Relaxed crystal structures

Zr(SO4)2 (P-3m1), relaxed in r2SCAN+D4:
{"group": "P-3m1", "cell": {"a": 5.338, "c": 5.836}, "sites": [["Zr", "1a", 0, 0, 0], ["O", "2d", "1/3", "2/3", 0.4595], ["S", "2d", "1/3", "2/3", 0.7026], ["O", "6i", 0.1843, 0.8157, 0.8006]]}

ZrSiO4 (I41/amd), relaxed in r2SCAN+D4:
{"group": "I4_1/amd", "origin": 2, "cell": {"a": 6.61, "c": 5.981}, "sites": [["Zr", "4a", 0, 0.75, 0.125], ["Si", "4b", 0, 0.25, 0.375], ["O", "16h", 0, 0.0658, 0.1958]]}

ZrSiO4 (R-3m), relaxed in r2SCAN+D4:
{"group": "R-3m", "cell": {"a": 5.898, "c": 23.31}, "sites": [["Zr", "6c", 0, 0, 0.408], ["Si", "6c", 0, 0, 0.2546], ["O", "6c", 0, 0, 0.3249], ["O", "18h", 0.5159, 0.4841, 0.1001]]}

ZrH4Si2O4 (P-4m2), relaxed in r2SCAN+D4:
{"group": "P-4m2", "cell": {"a": 5.876, "c": 4.793}, "sites": [["Zr", "1a", 0, 0, 0], ["Si", "2g", 0.5, 0, 0.4244], ["O", "4j", 0.2717, 0, 0.2332], ["H", "4k", 0.5, 0.2057, 0.6038]]}

ZrH2B2O4 (P-4m2), relaxed in r2SCAN+D4:
{"group": "P-4m2", "cell": {"a": 5.57, "c": 4.544}, "sites": [["Zr", "1a", 0, 0, 0], ["B", "2g", 0.5, 0, 0.3883], ["O", "4j", 0.2883, 0, 0.2437], ["H", "2g", 0.5, 0, 0.6546]]}

ZrH2Si2O5 (C2), relaxed in r2SCAN+D4:
{"group": "C2", "cell": {"a": 7.751, "b": 9.084, "c": 4.878, "beta": 113.25}, "sites": [["Zr", "2a", 0, 0, 0], ["Si", "4c", 0.1898, 0.3268, 0.2568], ["O", "4c", 0.1701, 0.1491, 0.2617], ["O", "4c", 0.3667, 0.3806, 0.1879], ["O", "2a", 0, 0.395, 0], ["H", "4c", 0.2086, 0.3824, 0.5525]]}

ZrH2Si2O5 (C2), relaxed in r2SCAN+rVV10:
{"group": "C2", "cell": {"a": 7.742, "b": 9.086, "c": 4.838, "beta": 112.95}, "sites": [["Zr", "2a", 0, 0, 0], ["Si", "4c", 0.1888, 0.3268, 0.2589], ["O", "4c", 0.169, 0.1491, 0.2643], ["O", "4c", 0.3664, 0.3804, 0.1897], ["O", "2a", 0, 0.3951, 0], ["H", "4c", 0.2068, 0.3826, 0.5567]]}

Li2ZrO3 (C2/c), relaxed in r2SCAN+D4:
{"group": "C2/c", "cell": {"a": 5.346, "b": 9.019, "c": 5.381, "beta": 111.84}, "sites": [["Zr", "4e", 0, 0.0914, 0.25], ["Li", "4e", 0, 0.4249, 0.25], ["Li", "4e", 0, 0.7413, 0.25], ["O", "4d", 0.25, 0.25, 0.5], ["O", "8f", 0.2682, 0.5759, 0.4882]]}

Hf2ZrO6 (P-31m), relaxed in r2SCAN+D4:
{"group": "P-31m", "cell": {"a": 5.613, "c": 4.672}, "sites": [["Zr", "1a", 0, 0, 0], ["Hf", "2c", "1/3", "2/3", 0], ["O", "6k", 0.3353, 0, 0.2049]]}

Zr(OH)4 (Cmmm), relaxed in r2SCAN+D4:
{"group": "Cmmm", "cell": {"a": 3.802, "b": 9.961, "c": 3.736}, "sites": [["Zr", "2a", 0, 0, 0], ["O", "4i", 0, 0.3839, 0], ["O", "4j", 0, 0.1204, 0.5], ["H", "4i", 0, 0.2879, 0], ["H", "4j", 0, 0.2171, 0.5]]}
